Relaxed point defects in Pb5Zr4TiO15 (Cm)

Each is one defect in a periodic cell, named by the atoms that it adds and removes. Nearby atoms may have rearranged, and its site needn't be the most stable one. Unless it was free, the lattice is the bulk crystal's, which may come from another functional.

Mn in place of one Ti atom (MnO75Pb25Ti4Zr20, charge -1, atomic moments summing to 3.8 μB), loosely relaxed in r2SCAN:
125
Lattice="-2.9797 -8.7986 -0.0044 -8.939 2.9329 -0.0131 -2.6842 -2.9329 -20.5685" pbc="T T T"
Pb -5.63 -5.909 -20.468
Pb -8.655 -2.933 -20.536
Pb -8.581 -8.893 -20.389
O -12.172 -8.898 -20.344
O -6.213 -8.744 -20.295
O -9.278 -5.788 -20.344
O -12.126 -3.054 -20.311
O -6.333 -2.859 -20.331
O -7.723 -10.152 -18.311
Zr -11.98 -8.776 -18.307
Zr -9.033 -5.873 -18.322
O -4.714 -4.494 -18.297
Zr -11.979 -2.958 -18.275
Zr -6.008 -2.931 -18.269
Zr -5.996 -8.839 -18.24
O -13.672 -7.467 -18.221
O -7.698 -7.398 -18.186
O -10.665 -7.261 -18.16
O -7.732 -4.3 -18.184
O -4.691 -7.272 -18.074
O -7.71 -1.555 -18.118
O -10.611 -1.464 -18.035
O -10.592 -4.413 -17.919
Pb -8.84 -2.934 -16.528
Pb -8.739 -8.589 -16.322
Pb -5.731 -5.867 -16.33
Pb -2.73 -3.074 -16.274
Pb -11.623 -5.907 -16.203
O -6.175 -3.018 -16.169
O -6.356 -8.792 -16.14
O -9.213 -6.064 -16.133
O -3.395 -5.668 -16.118
O -9.266 0.026 -16.131
O -10.673 -4.447 -14.267
Zr -6.077 -2.935 -14.154
Zr -6.073 -8.761 -14.092
O -4.785 -7.198 -14.111
Zr -9.044 -5.826 -14.071
Zr -12.03 -2.983 -14.084
Zr -9.047 -0.036 -14.101
O -7.818 -7.474 -14.006
O -10.771 -7.235 -13.993
O -7.66 -4.384 -13.954
O -10.761 -1.344 -14.026
O -4.761 -10.309 -13.936
O -7.685 -1.522 -13.923
O -4.706 -1.446 -13.864
O -4.691 -4.4 -13.835
Pb -2.925 -2.901 -12.294
Pb -8.78 -8.807 -12.201
Pb -5.768 -5.668 -12.074
Pb -8.7 -2.861 -12.067
O -6.356 -8.734 -11.951
Pb -11.817 -6.169 -12.036
O -9.414 -5.859 -11.968
O -6.353 -3.01 -11.951
O -9.301 0.045 -11.954
O -3.326 -5.894 -11.933
Ti -6.054 -8.699 -10.089
O -7.917 -7.359 -10.072
O -10.936 -7.319 -10.051
Ti -9.036 -5.876 -10.107
Ti -2.985 -5.9 -10.076
Ti -6.042 -2.833 -10.093
Mn -9.135 -0.068 -10.092
O -4.869 -7.278 -9.981
O -7.875 -4.493 -10.015
O -10.802 -4.401 -9.953
O -4.892 -4.374 -10.037
O -7.776 -1.714 -10.045
O -10.751 -1.49 -10.005
O -4.893 -1.424 -10.034
O -1.972 -1.349 -9.929
Pb -11.881 -6.015 -8.371
Pb -5.85 -5.746 -8.361
Pb -8.839 -2.894 -8.39
Pb -2.9 -2.928 -8.377
Pb -5.961 0.091 -8.417
O -9.339 -0.032 -8.162
O -6.55 -8.701 -8.139
O -9.411 -5.997 -8.14
O -3.458 -5.781 -8.142
O -6.392 -2.998 -8.115
Zr -6.232 -8.764 -6.13
Zr -9.198 -5.871 -6.096
Zr -3.21 -5.884 -6.097
Zr -6.218 -2.909 -6.083
Zr -9.191 -0.033 -6.095
O -10.901 -7.241 -5.953
O -4.913 -7.229 -5.96
O -10.835 -4.464 -5.971
O -1.952 -4.286 -5.966
O -1.948 -1.534 -6.045
O -4.881 -4.455 -5.89
O -7.835 -4.383 -5.88
O -7.877 -1.556 -5.933
O -4.862 -1.422 -5.882
O -7.887 -7.409 -5.831
Pb -3.029 -2.861 -4.311
Pb -11.894 -5.899 -4.214
Pb -5.948 -5.808 -4.249
Pb -8.857 -3.011 -4.088
Pb -5.859 -0.007 -4.077
O -9.516 0.092 -3.974
O -3.488 -5.895 -3.946
O -9.529 -5.834 -3.947
O -6.477 -2.964 -3.928
O -3.44 -0.073 -3.927
O -7.942 -7.429 -1.885
Zr -9.243 -5.888 -1.905
Zr -3.311 -5.845 -1.921
Zr -6.243 -2.956 -1.874
O -7.967 -1.542 -1.857
Zr -9.267 0.019 -1.945
Zr -3.265 -0.013 -1.883
O -4.94 -4.48 -1.765
O -7.992 -4.281 -1.838
O -4.97 -1.382 -1.775
O -7.987 1.589 -1.812
O -10.881 -4.428 -1.668
O -1.934 -4.362 -1.708
O -4.886 -7.317 -1.649
O -1.974 -1.556 -1.621
Pb -9.077 -2.868 -0.16
Pb -3.021 -8.729 -0.026

Mn in place of one Ti atom (MnO75Pb25Ti4Zr20, charge -3, atomic moments summing to 3.9 μB), loosely relaxed in r2SCAN:
125
Lattice="-2.9797 -8.7986 -0.0044 -8.939 2.9329 -0.0131 -2.6842 -2.9329 -20.5685" pbc="T T T"
Pb -5.657 -11.697 -20.432
Pb -8.609 -8.859 -20.383
Pb -5.65 -5.921 -20.443
O -12.162 -8.984 -20.328
O -6.274 -8.617 -20.291
O -9.206 -5.821 -20.34
O -12.173 -3.019 -20.295
O -6.384 -2.913 -20.331
O -7.71 -10.178 -18.414
O -13.648 -7.418 -18.411
Zr -11.98 -8.784 -18.286
Zr -9.043 -5.875 -18.325
O -4.752 -4.501 -18.294
Zr -11.975 -2.954 -18.264
Zr -6.025 -2.924 -18.29
Zr -6.007 -8.836 -18.244
O -10.664 -7.269 -18.194
O -7.713 -7.41 -18.144
O -4.702 -7.267 -18.06
O -7.705 -4.345 -18.071
O -7.725 -1.576 -18.118
O -10.686 -1.394 -18.112
O -10.589 -4.403 -17.944
Pb -8.761 -3.001 -16.44
Pb -8.743 -8.571 -16.284
Pb -5.739 -5.824 -16.33
O -6.377 -8.885 -16.171
O -12.291 -8.718 -16.176
O -9.253 -6.081 -16.153
Pb -11.646 -5.892 -16.186
Pb -2.763 -3.14 -16.181
O -6.169 -2.959 -16.176
O -3.387 -5.619 -16.148
O -10.678 -4.446 -14.332
O -4.738 -7.26 -14.246
Zr -6.052 -2.929 -14.151
Zr -6.053 -8.776 -14.123
O -7.803 -7.459 -14.089
Zr -9.048 -5.83 -14.097
O -7.725 -4.324 -14.102
Zr -12.039 -2.984 -14.084
O -10.75 -1.361 -14.119
Zr -9.042 -0.039 -14.12
O -4.772 -10.312 -13.986
O -10.765 -7.221 -14.017
O -4.75 -4.468 -13.939
O -7.681 -1.516 -13.94
O -4.739 -1.418 -13.879
Pb -8.73 -8.831 -12.197
Pb -5.788 -5.633 -12.062
Pb -8.713 -2.932 -12.101
Pb -2.748 -2.85 -12.091
O -9.346 0.112 -12.074
O -6.358 -8.716 -11.998
Pb -11.801 -6.188 -12.022
O -3.35 -5.952 -12.004
O -9.32 -5.76 -12.013
O -6.377 -3.114 -11.993
Ti -6.081 -8.681 -10.104
O -10.713 -7.148 -10.083
Ti -9.081 -5.869 -10.111
Ti -3.157 -5.919 -10.085
O -4.878 -4.472 -10.107
Ti -6.116 -2.886 -10.078
O -7.729 -1.755 -10.065
O -4.929 -1.453 -10.096
Mn -8.974 -0.084 -10.076
O -7.834 -7.336 -10.043
O -4.806 -7.345 -9.984
O -7.775 -4.467 -9.97
O -10.815 -1.537 -9.971
O -1.983 -1.389 -10.046
O -10.678 -4.348 -9.891
Pb -9.073 -2.983 -8.537
Pb -11.816 -5.937 -8.399
Pb -5.934 -5.722 -8.402
Pb -2.811 -2.941 -8.442
Pb -5.895 0.069 -8.449
O -6.513 -8.765 -8.128
O -9.338 -5.94 -8.087
O -3.495 -5.815 -8.09
O -6.254 -3.049 -8.114
O -9.401 0.068 -8.054
Zr -6.237 -8.773 -6.1
Zr -9.191 -5.876 -6.059
Zr -3.238 -5.862 -6.088
Zr -6.233 -2.922 -6.098
Zr -9.179 -0.026 -6.069
O -10.87 -4.474 -5.99
O -4.908 -7.257 -5.893
O -10.878 -7.236 -5.89
O -7.844 -4.359 -5.859
O -1.943 -4.301 -5.907
O -7.84 -1.533 -5.91
O -1.919 -1.496 -5.891
O -7.883 -7.413 -5.833
O -4.89 -4.462 -5.793
O -4.862 -1.432 -5.829
Pb -11.956 -5.856 -4.272
Pb -3.016 -2.861 -4.265
Pb -5.925 -5.823 -4.172
Pb -8.872 -2.98 -4.115
Pb -5.882 -0.074 -4.068
O -3.469 -5.971 -3.899
O -9.538 -5.754 -3.92
O -6.515 -2.927 -3.915
O -9.511 0.041 -3.925
O -3.458 -0.028 -3.899
Zr -9.274 -5.87 -1.906
Zr -3.313 -5.86 -1.88
Zr -6.256 -2.948 -1.875
Zr -9.274 0.033 -1.923
Zr -3.276 -0.012 -1.865
O -7.957 -7.408 -1.84
O -4.947 -4.476 -1.841
O -8.001 -4.272 -1.795
O -7.963 -1.526 -1.79
O -5.004 -1.354 -1.831
O -7.962 1.564 -1.783
O -1.921 -4.391 -1.675
O -2.011 -1.576 -1.656
O -4.916 -7.301 -1.606
O -10.868 -4.411 -1.535
Pb -9.108 -2.875 -0.154
Pb -6.029 0.081 -0.024

Mn in place of one Ti atom (MnO75Pb25Ti4Zr20, charge -2, atomic moments summing to 4.8 μB), loosely relaxed in r2SCAN:
125
Lattice="-2.9797 -8.7986 -0.0044 -8.939 2.9329 -0.0131 -2.6842 -2.9329 -20.5685" pbc="T T T"
Pb -5.695 -11.642 -20.541
Pb -5.644 -5.896 -20.46
Pb -8.673 -2.92 -20.536
Pb -8.588 -8.881 -20.363
O -12.175 -8.944 -20.345
O -6.229 -8.696 -20.296
O -9.267 -5.777 -20.347
O -12.134 -3.06 -20.304
O -6.362 -2.871 -20.336
O -7.722 -10.166 -18.377
Zr -11.985 -8.773 -18.305
O -13.681 -7.465 -18.316
Zr -9.043 -5.873 -18.326
O -4.729 -4.504 -18.344
Zr -11.992 -2.951 -18.268
Zr -6.015 -2.934 -18.27
Zr -6.003 -8.837 -18.246
O -7.715 -7.407 -18.205
O -10.68 -7.248 -18.195
O -7.745 -4.293 -18.182
O -7.706 -1.55 -18.122
O -4.684 -7.285 -18.043
O -10.603 -1.478 -18.037
O -10.589 -4.397 -17.905
Pb -8.895 -2.937 -16.563
Pb -8.752 -8.58 -16.303
Pb -5.72 -5.866 -16.284
O -6.393 -8.825 -16.166
O -12.263 -8.737 -16.169
O -9.213 -6.083 -16.155
Pb -11.649 -5.915 -16.181
Pb -2.737 -3.084 -16.195
O -6.133 -3.029 -16.182
O -3.404 -5.625 -16.127
O -10.673 -4.439 -14.315
O -4.765 -7.235 -14.218
Zr -6.073 -2.944 -14.17
Zr -6.071 -8.774 -14.116
Zr -9.052 -5.83 -14.097
Zr -12.04 -2.984 -14.074
O -10.76 -1.35 -14.075
Zr -9.021 -0.056 -14.117
O -4.792 -10.321 -14.043
O -7.832 -7.486 -14.048
O -10.773 -7.22 -14.04
O -7.684 -4.367 -13.972
O -4.725 -4.444 -13.885
O -7.646 -1.505 -13.947
O -4.725 -1.441 -13.88
Pb -8.758 -8.861 -12.24
Pb -2.795 -2.883 -12.225
O -9.357 0.161 -12.075
O -6.337 -8.747 -11.978
Pb -11.822 -6.194 -12.037
O -3.359 -5.92 -11.961
O -9.376 -5.816 -12.008
Pb -5.786 -5.631 -12.043
Pb -8.682 -3.008 -12.03
O -6.339 -3.044 -11.958
Ti -6.05 -8.685 -10.1
O -7.883 -7.378 -10.076
O -10.757 -7.129 -10.071
Ti -9.079 -5.972 -10.125
Ti -3.056 -5.92 -10.066
O -4.945 -4.43 -10.059
Ti -6.035 -2.836 -10.082
Mn -8.97 -0.113 -10.096
O -4.886 -7.264 -9.991
O -7.945 -4.474 -10.037
O -7.72 -1.757 -10.039
O -10.869 -1.524 -9.995
O -4.872 -1.435 -10.033
O -1.946 -1.31 -9.952
O -10.816 -4.36 -9.922
Pb -11.856 -6.031 -8.36
Pb -8.871 -3.013 -8.44
Pb -2.803 -2.93 -8.387
Pb -5.884 0.06 -8.365
Pb -5.878 -5.736 -8.335
O -6.528 -8.698 -8.126
O -9.35 -5.968 -8.107
O -3.509 -5.798 -8.113
O -6.37 -3.039 -8.111
O -9.391 0.061 -8.066
Zr -6.221 -8.765 -6.098
Zr -9.194 -5.867 -6.075
Zr -3.216 -5.878 -6.085
Zr -6.219 -2.908 -6.08
Zr -9.181 -0.037 -6.066
O -10.846 -4.465 -5.984
O -1.933 -1.508 -5.956
O -10.879 -7.243 -5.901
O -4.916 -7.227 -5.925
O -4.889 -4.457 -5.858
O -7.841 -4.365 -5.872
O -1.95 -4.289 -5.927
O -7.856 -1.546 -5.897
O -4.877 -1.403 -5.902
O -7.882 -7.404 -5.813
Pb -3.014 -2.86 -4.271
Pb -11.907 -5.903 -4.211
Pb -5.943 -5.794 -4.221
Pb -8.862 -3.002 -4.088
Pb -5.865 -0.021 -4.063
O -3.483 -5.912 -3.928
O -9.53 -5.783 -3.93
O -6.481 -2.964 -3.922
O -3.452 -0.072 -3.913
O -9.538 0.095 -3.935
O -7.947 -7.421 -1.889
Zr -9.249 -5.881 -1.898
Zr -3.314 -5.839 -1.905
Zr -6.247 -2.951 -1.872
O -7.969 -1.535 -1.854
Zr -9.267 0.03 -1.922
Zr -3.269 -0.005 -1.871
O -4.942 -4.474 -1.785
O -7.994 -4.274 -1.818
O -4.981 -1.372 -1.789
O -7.99 1.602 -1.83
O -1.933 -4.361 -1.705
O -4.885 -7.317 -1.63
O -10.87 -4.406 -1.608
O -1.992 -1.559 -1.614
Pb -9.094 -2.864 -0.159

Mn in place of one Ti atom (MnO75Pb25Ti4Zr20, atomic moments summing to 2.9 μB), relaxed in r2SCAN:
125
Lattice="-2.9797 -8.7986 -0.0044 -8.939 2.9329 -0.0131 -2.6842 -2.9329 -20.5685" pbc="T T T"
Pb -5.638 -5.912 -20.484
Pb -8.647 -2.936 -20.539
Pb -8.583 -8.883 -20.408
O -12.179 -8.892 -20.348
O -6.211 -8.753 -20.304
O -9.27 -5.779 -20.349
O -12.124 -3.042 -20.315
O -6.326 -2.877 -20.327
O -7.736 -10.141 -18.296
Zr -11.985 -8.776 -18.311
Zr -5.996 -8.84 -18.254
Zr -9.034 -5.867 -18.327
O -4.718 -4.497 -18.269
Zr -11.98 -2.962 -18.277
Zr -6.013 -2.927 -18.263
O -13.678 -7.475 -18.208
O -7.695 -7.392 -18.19
O -7.725 -4.305 -18.164
O -10.649 -7.277 -18.147
O -4.699 -7.269 -18.102
O -7.71 -1.556 -18.111
O -10.601 -1.479 -18.009
O -10.598 -4.424 -17.918
Pb -8.853 -2.918 -16.521
Pb -8.767 -8.606 -16.378
Pb -5.763 -5.852 -16.396
Pb -2.721 -3.059 -16.273
Pb -11.608 -5.906 -16.206
O -6.175 -3.016 -16.15
O -6.358 -8.781 -16.145
O -9.205 -6.068 -16.111
O -3.416 -5.719 -16.116
O -9.249 0.034 -16.124
O -10.688 -4.47 -14.234
Zr -6.098 -8.797 -14.116
Zr -12.028 -2.985 -14.103
Zr -6.098 -2.949 -14.137
Zr -9.056 -0.014 -14.095
O -4.776 -10.331 -13.983
O -4.815 -7.206 -14.014
Zr -9.031 -5.837 -14.049
O -10.761 -1.367 -14.035
O -7.774 -7.445 -13.915
O -10.75 -7.246 -13.937
O -7.642 -4.395 -13.896
O -7.702 -1.519 -13.916
O -4.707 -4.411 -13.798
O -4.72 -1.443 -13.849
Pb -2.965 -2.933 -12.313
Pb -8.78 -8.858 -12.156
Pb -5.787 -5.869 -12.2
Pb -8.721 -2.773 -12.053
Pb -11.774 -6.086 -12.04
O -6.309 -8.8 -11.919
O -3.317 -5.948 -11.929
O -9.409 -5.805 -11.923
O -6.375 -2.871 -11.891
O -9.379 0.029 -11.939
Ti -5.981 -8.878 -10.089
O -7.889 -7.255 -10.056
Ti -2.97 -5.902 -10.092
Ti -8.93 -5.727 -10.094
Ti -5.925 -2.988 -10.082
O -8.026 -1.358 -10.053
Mn -9.256 0.002 -10.091
O -11.047 -7.403 -10.042
O -4.82 -7.418 -9.951
O -10.763 -4.4 -9.952
O -4.791 -4.395 -10.036
O -7.778 -4.325 -10.023
O -10.791 -1.474 -10.001
O -1.877 -1.537 -9.958
O -4.852 -1.446 -10.026
Pb -5.967 0.072 -8.507
Pb -8.859 -2.728 -8.351
Pb -5.828 -6.008 -8.335
Pb -11.833 -5.95 -8.35
Pb -2.931 -3.045 -8.254
O -6.499 -8.74 -8.161
O -9.41 -5.946 -8.172
O -6.434 -2.836 -8.17
O -3.445 -5.817 -8.145
O -9.418 -0.057 -8.145
Zr -6.243 -8.784 -6.126
O -4.955 -7.195 -6.056
Zr -9.186 -5.861 -6.117
Zr -3.212 -5.893 -6.078
Zr -6.221 -2.903 -6.118
Zr -9.191 -0.002 -6.079
O -10.884 -7.237 -5.974
O -10.825 -4.46 -5.974
O -1.976 -4.275 -5.991
O -7.904 -1.563 -5.957
O -1.945 -1.531 -6.006
O -7.877 -7.399 -5.865
O -7.811 -4.386 -5.896
O -4.88 -4.43 -5.926
O -4.862 -1.421 -5.879
Pb -5.987 -5.78 -4.288
Pb -3.038 -2.856 -4.29
Pb -11.857 -5.91 -4.17
Pb -8.848 -2.989 -4.096
Pb -5.858 0.012 -4.079
O -9.504 -5.852 -3.958
O -3.516 -5.914 -3.961
O -9.506 0.079 -3.975
O -6.478 -2.953 -3.947
O -3.436 -0.043 -3.935
O -7.937 -7.427 -1.872
Zr -9.234 -5.883 -1.905
Zr -3.315 -5.845 -1.93
Zr -6.241 -2.949 -1.888
O -7.968 -1.545 -1.864
Zr -9.264 0.019 -1.94
Zr -3.263 -0.009 -1.885
O -4.941 -4.479 -1.769
O -7.983 -4.28 -1.84
O -4.967 -1.377 -1.794
O -7.991 1.6 -1.842
O -10.882 -4.429 -1.696
O -1.939 -4.36 -1.719
O -4.878 -7.324 -1.635
O -1.976 -1.559 -1.64
Pb -9.071 -2.869 -0.165
Pb -3.033 -8.721 -0.048

Mn in place of one Ti atom (MnO75Pb25Ti4Zr20, charge +2, atomic moments summing to 1 μB), loosely relaxed in r2SCAN:
125
Lattice="-2.9797 -8.7986 -0.0044 -8.939 2.9329 -0.0131 -2.6842 -2.9329 -20.5685" pbc="T T T"
Pb -11.579 -5.953 -20.505
Pb -11.569 -0.025 -20.51
O -6.258 -8.751 -20.352
O -12.283 -2.88 -20.363
O -12.184 -8.78 -20.336
O -9.156 -5.929 -20.325
O -6.2 -3.032 -20.338
Zr -11.957 -8.826 -18.288
Zr -6.035 -8.777 -18.328
Zr -8.976 -5.905 -18.281
Zr -6.042 -2.952 -18.309
Zr -11.988 -2.938 -18.337
O -13.661 -7.407 -18.201
O -10.709 -7.218 -18.196
O -10.663 -4.47 -18.214
O -7.68 -1.575 -18.186
O -10.718 -1.344 -18.247
O -7.701 -7.457 -18.062
O -4.713 -7.249 -18.103
O -7.644 -4.378 -18.05
O -7.615 -10.283 -18.044
O -4.654 -4.428 -17.982
Pb -2.948 -2.883 -16.582
Pb -11.735 -5.802 -16.475
Pb -5.7 -5.878 -16.354
Pb -8.686 -3.026 -16.353
Pb -8.663 -8.885 -16.314
O -9.242 -0.005 -16.158
O -6.251 -8.876 -16.117
O -9.345 -5.802 -16.13
O -12.173 -3.006 -16.139
O -6.317 -2.873 -16.096
Zr -9.097 0.014 -14.202
Zr -6.046 -8.832 -14.094
Zr -9.085 -5.909 -14.111
Zr -6.092 -2.95 -14.066
Zr -12.023 -2.914 -14.116
O -7.743 -7.424 -14.009
O -4.731 -4.456 -13.955
O -7.812 -4.287 -13.978
O -10.73 -7.282 -13.87
O -4.74 -7.275 -13.944
O -4.764 -1.405 -13.915
O -4.731 -10.364 -13.773
O -10.697 -4.444 -13.827
O -7.744 -1.479 -13.837
O -10.643 -1.428 -13.768
Pb -8.849 -2.948 -12.269
Pb -8.82 -8.802 -12.218
Pb -5.788 -5.974 -12.158
Pb -11.736 -5.797 -12.151
Pb -2.918 -2.951 -12.168
O -6.412 -8.724 -11.943
O -9.302 -5.881 -11.898
O -3.414 -5.908 -11.926
O -6.365 -2.95 -11.895
O -9.403 -0.004 -11.623
Ti -6.036 -8.799 -10.109
Ti -3.033 -5.887 -10.091
Ti -8.887 -5.785 -10.076
Ti -5.953 -3.051 -10.084
O -10.938 -7.422 -9.962
O -7.83 -7.289 -9.954
O -4.883 -7.35 -10.021
O -10.829 -4.442 -10.048
O -7.757 -4.353 -9.964
O -4.788 -4.432 -9.961
O -10.884 -1.507 -9.975
O -4.857 -1.52 -9.98
O -1.969 -1.465 -10.026
Mn -8.981 0.042 -10.005
O -7.892 -1.228 -9.891
Pb -2.992 -2.912 -8.448
Pb -5.86 -0.064 -8.354
Pb -5.874 -6.015 -8.277
Pb -11.845 -5.696 -8.292
O -9.485 0.063 -8.279
O -9.453 -5.815 -8.178
Pb -8.823 -2.984 -8.222
O -6.449 -2.858 -8.166
O -6.43 -8.782 -8.136
O -3.458 -6.024 -8.131
Zr -6.207 -8.837 -6.089
Zr -9.179 -5.88 -6.118
Zr -3.232 -5.83 -6.085
O -7.954 -4.245 -6.087
Zr -6.185 -2.95 -6.104
O -7.905 -1.528 -6.057
Zr -9.201 0.026 -6.12
O -7.85 -7.375 -5.967
O -10.844 -7.266 -5.979
O -4.913 -7.27 -5.952
O -10.902 -4.508 -6.003
O -4.906 -4.494 -5.986
O -10.81 -1.417 -5.976
O -4.935 -1.356 -5.976
O -1.88 -1.533 -5.88
Pb -8.936 -2.849 -4.281
Pb -5.903 -5.971 -4.158
Pb -11.881 -5.833 -4.249
Pb -5.928 0.015 -4.225
Pb -2.874 -2.944 -4.053
O -9.451 -5.855 -3.984
O -3.499 -5.922 -3.964
O -6.545 -2.879 -3.998
O -9.391 -0.083 -3.985
O -3.536 0.061 -3.956
Zr -6.276 -2.916 -1.962
Zr -9.241 -5.859 -1.945
Zr -3.261 -5.9 -1.906
O -2.008 -4.294 -1.857
O -1.999 -1.583 -1.916
Zr -9.206 -0.019 -1.9
Zr -3.274 0.003 -1.913
O -4.998 -7.2 -1.838
O -10.888 -4.484 -1.769
O -4.928 -4.437 -1.803
O -4.964 -1.374 -1.8
O -7.918 -7.398 -1.719
O -7.866 -4.377 -1.707
O -7.924 -1.559 -1.699
O -7.892 1.509 -1.726
Pb -6.043 -5.771 -0.126
Pb -3.056 -2.946 -0.12
Pb -5.978 0.021 -0.05
